Relaxed structures: CaCo3B2

One point defect at a time was put into CaCo3B2: B vacancy; Co vacancy; C interstitial. The perfect cell has 36 atoms. Its lattice was held, and the atoms relaxed.

CaCo3B2 (P6/mmm), relaxed in r2SCAN:
{"group": "P6/mmm", "cell": {"a": 5.167, "c": 2.739}, "sites": [["B", "2c", "1/3", "2/3", 0], ["Ca", "1a", 0, 0, 0], ["Co", "3g", 0, 0.5, 0.5]]}

CaCo3B2 (P6/mmm), relaxed in PBEsol:
{"group": "P6/mmm", "cell": {"a": 5.142, "c": 2.734}, "sites": [["B", "2c", "1/3", "2/3", 0], ["Ca", "1a", 0, 0, 0], ["Co", "3g", 0, 0.5, 0.5]]}

CaCo3B2 (P6/mmm), relaxed in r2SCAN+rVV10:
{"group": "P6/mmm", "cell": {"a": 5.154, "c": 2.734}, "sites": [["B", "2c", "1/3", "2/3", 0], ["Ca", "1a", 0, 0, 0], ["Co", "3g", 0, 0.5, 0.5]]}

A neutral B vacancy in CaCo3B2 (P6/mmm), 36-atom cell, relaxed in r2SCAN:
{"group": "R32", "cell": {"a": 8.95, "c": 16.436}, "sites": [["B", "3a", 0, 0, 0], ["B", "6c", 0, 0, 0.1655], ["B", "6c", 0, 0, 0.3328], ["B", "9d", 0, 0.3369, 0], ["B", "9e", 0, 0.3239, 0.5], ["Ca", "9d", 0, 0.6682, 0], ["Ca", "9e", 0, 0.6709, 0.5], ["Co", "18f", 0, 0.1669, 0.7523], ["Co", "18f", 0.0003, 0.1677, 0.9167], ["Co", "18f", 0.0006, 0.1664, 0.413]]}

A neutral B vacancy in CaCo3B2 (P6/mmm), 36-atom cell, relaxed in PBEsol:
{"group": "R32", "cell": {"a": 8.907, "c": 16.404}, "sites": [["B", "3a", 0, 0, 0], ["B", "6c", 0, 0, 0.1653], ["B", "6c", 0, 0, 0.3327], ["B", "9d", 0, 0.3378, 0], ["B", "9e", 0, 0.3247, 0.5], ["Ca", "9d", 0, 0.6674, 0], ["Ca", "9e", 0, 0.6693, 0.5], ["Co", "18f", 0, 0.1667, 0.2479], ["Co", "18f", 0.0003, 0.1679, 0.917], ["Co", "18f", 0.0007, 0.1657, 0.4141]]}

A neutral B vacancy in CaCo3B2 (P6/mmm), 36-atom cell, relaxed in r2SCAN+rVV10:
{"group": "R32", "cell": {"a": 8.927, "c": 16.404}, "sites": [["B", "3a", 0, 0, 0], ["B", "6c", 0, 0, 0.1655], ["B", "6c", 0, 0, 0.3328], ["B", "9d", 0, 0.3371, 0], ["B", "9e", 0, 0.324, 0.5], ["Ca", "9d", 0, 0.668, 0], ["Ca", "9e", 0, 0.6704, 0.5], ["Co", "18f", 0, 0.1669, 0.2478], ["Co", "18f", 0.0003, 0.1677, 0.9168], ["Co", "18f", 0.0006, 0.1661, 0.4134]]}

A neutral Co vacancy in CaCo3B2 (P6/mmm), 36-atom cell, relaxed in r2SCAN:
{"group": "C2/m", "cell": {"a": 12.115, "b": 8.95, "c": 7.531, "beta": 111.43}, "sites": [["B", "8j", 0.0823, 0.1679, 0.9174], ["B", "8j", 0.0839, 0.3456, 0.4182], ["B", "8j", 0.2478, 0.1676, 0.7497], ["Ca", "4i", 0.08, 0.5, 0.9077], ["Ca", "4i", 0.0827, 0, 0.4149], ["Ca", "4i", 0.2469, 0.5, 0.7445], ["Co", "2a", 0, 0, 0], ["Co", "4e", 0.25, 0.25, 0], ["Co", "4f", 0.25, 0.25, 0.5], ["Co", "4i", 0.1665, 0, 0.8391], ["Co", "4i", 0.1723, 0.5, 0.3279], ["Co", "8j", 0.0796, 0.2492, 0.6605], ["Co", "8j", 0.0833, 0.2522, 0.1683]]}

A neutral Co vacancy in CaCo3B2 (P6/mmm), 36-atom cell, relaxed in PBEsol:
{"group": "C2/m", "cell": {"a": 12.084, "b": 8.907, "c": 7.506, "beta": 111.57}, "sites": [["B", "8j", 0.0824, 0.1686, 0.9176], ["B", "8j", 0.0833, 0.349, 0.4197], ["B", "8j", 0.2471, 0.1683, 0.7495], ["Ca", "4i", 0.0803, 0.5, 0.9084], ["Ca", "4i", 0.0828, 0, 0.4149], ["Ca", "4i", 0.2474, 0.5, 0.7455], ["Co", "2a", 0, 0, 0], ["Co", "4e", 0.25, 0.25, 0], ["Co", "4f", 0.25, 0.25, 0.5], ["Co", "4i", 0.166, 0, 0.8382], ["Co", "4i", 0.1729, 0.5, 0.3283], ["Co", "8j", 0.079, 0.2494, 0.6601], ["Co", "8j", 0.0834, 0.2527, 0.1692]]}

A neutral Co vacancy in CaCo3B2 (P6/mmm), 36-atom cell, relaxed in r2SCAN+rVV10:
{"group": "C2/m", "cell": {"a": 12.09, "b": 8.927, "c": 7.514, "beta": 111.46}, "sites": [["B", "8j", 0.0823, 0.1681, 0.9174], ["B", "8j", 0.0837, 0.3469, 0.4187], ["B", "8j", 0.2476, 0.1678, 0.7496], ["Ca", "4i", 0.0802, 0.5, 0.9081], ["Ca", "4i", 0.0827, 0, 0.4149], ["Ca", "4i", 0.2472, 0.5, 0.745], ["Co", "2a", 0, 0, 0], ["Co", "4e", 0.25, 0.25, 0], ["Co", "4f", 0.25, 0.25, 0.5], ["Co", "4i", 0.1664, 0, 0.8388], ["Co", "4i", 0.1725, 0.5, 0.328], ["Co", "8j", 0.0795, 0.2494, 0.6605], ["Co", "8j", 0.0834, 0.2523, 0.1685]]}

A neutral C interstitial in CaCo3B2 (P6/mmm), 36-atom cell, relaxed in r2SCAN:
37
Lattice="2.5836 -4.475 -5.4786 -5.1673 0 -5.4786 2.5836 4.475 -5.4786" pbc="T T T"
Ca 0.007 0.051 -13.685
Co -1.319 2.249 -12.358
Co 2.562 0.041 -12.334
Co -1.313 -2.217 -11.974
B 2.499 -1.475 -11.062
Ca 0 0.053 -10.922
B -0.002 -2.973 -10.839
Co 2.545 -0.016 -9.586
Co -2.684 0.084 -9.596
Co -1.4 2.292 -9.629
Co 1.225 2.257 -9.611
Co -1.332 -2.184 -9.476
Co 1.304 -2.2 -9.55
B -0.095 -2.977 -8.192
B 3.179 -1.835 -8.218
B -2.633 -1.389 -8.208
C 1.749 -1.01 -8.218
Ca -0.329 0.19 -8.218
B 2.531 1.57 -8.244
B -3 1.732 -8.218
B -0.113 2.975 -8.228
Co 1.225 2.246 -6.96
Co 2.557 -0.029 -6.886
Co -1.342 -2.189 -6.825
Co 1.287 -2.196 -6.85
Co -2.685 0.067 -6.807
Co -1.415 2.282 -6.84
B 2.573 1.488 -5.597
Ca 2.548 -4.455 -5.479
B -0.06 -2.948 -5.479
B -2.661 -1.447 -5.479
Ca -0.046 -0.027 -5.514
B 2.527 -1.427 -5.374
Co 1.264 2.245 -4.462
Co 1.245 -2.239 -4.101
Co -2.607 0.018 -4.078
Ca -0.041 -0.032 -2.751

A neutral C interstitial in CaCo3B2 (P6/mmm), 36-atom cell, relaxed in PBEsol:
37
Lattice="2.5712 -4.4535 -5.4679 -5.1424 0 -5.4679 2.5712 4.4535 -5.4679" pbc="T T T"
Ca 0.006 0.047 -13.659
Co 2.556 0.042 -12.316
Co -1.311 2.234 -12.335
Co -1.307 -2.208 -11.947
B 2.472 -1.463 -11.041
Ca 0.005 0.052 -10.9
B 0.009 -2.961 -10.821
Co 2.535 -0.021 -9.569
Co -2.67 0.087 -9.563
Co 1.219 2.245 -9.591
Co -1.395 2.279 -9.605
Co -1.324 -2.172 -9.463
Co 1.304 -2.188 -9.53
B -0.085 -2.954 -8.178
B 3.142 -1.814 -8.202
B -2.621 -1.384 -8.191
C 1.72 -0.993 -8.202
Ca -0.326 0.188 -8.202
B 2.516 1.551 -8.226
B -2.991 1.727 -8.202
B -0.112 2.962 -8.213
Co 2.547 -0.035 -6.873
Co 1.219 2.233 -6.94
Co -1.335 -2.178 -6.812
Co 1.286 -2.185 -6.835
Co -2.671 0.068 -6.799
Co -1.411 2.269 -6.841
B 2.569 1.473 -5.583
Ca 2.543 -4.437 -5.468
B -0.057 -2.936 -5.468
B -2.652 -1.438 -5.468
Ca -0.042 -0.03 -5.503
B 2.503 -1.409 -5.363
Co 1.258 2.236 -4.456
Co 1.242 -2.235 -4.088
Co -2.59 0.018 -4.068
Ca -0.038 -0.029 -2.745

A neutral C interstitial in CaCo3B2 (P6/mmm), 36-atom cell, relaxed in r2SCAN+rVV10:
37
Lattice="2.5769 -4.4634 -5.468 -5.1539 0 -5.468 2.5769 4.4634 -5.468" pbc="T T T"
Ca 0.006 0.052 -13.659
Co 2.556 0.041 -12.311
Co -1.315 2.243 -12.333
Co -1.31 -2.211 -11.951
B 2.491 -1.47 -11.042
Ca 0 0.052 -10.9
B 0 -2.966 -10.819
Co 2.54 -0.017 -9.569
Co -2.678 0.085 -9.576
Co -1.397 2.286 -9.609
Co 1.222 2.25 -9.592
Co -1.327 -2.178 -9.459
Co 1.302 -2.194 -9.533
B -0.092 -2.968 -8.177
B 3.168 -1.829 -8.202
B -2.626 -1.387 -8.192
C 1.737 -1.003 -8.202
Ca -0.33 0.191 -8.202
B 2.525 1.564 -8.227
B -2.991 1.727 -8.202
B -0.112 2.968 -8.212
Co 2.551 -0.03 -6.871
Co 1.223 2.239 -6.945
Co -1.338 -2.183 -6.812
Co 1.285 -2.191 -6.835
Co -2.678 0.067 -6.795
Co -1.412 2.277 -6.828
B 2.568 1.483 -5.585
Ca 2.543 -4.444 -5.468
B -0.059 -2.941 -5.468
B -2.654 -1.443 -5.468
Ca -0.045 -0.026 -5.504
B 2.519 -1.422 -5.363
Co 1.26 2.24 -4.453
Co 1.242 -2.234 -4.093
Co -2.6 0.017 -4.071
Ca -0.042 -0.031 -2.745
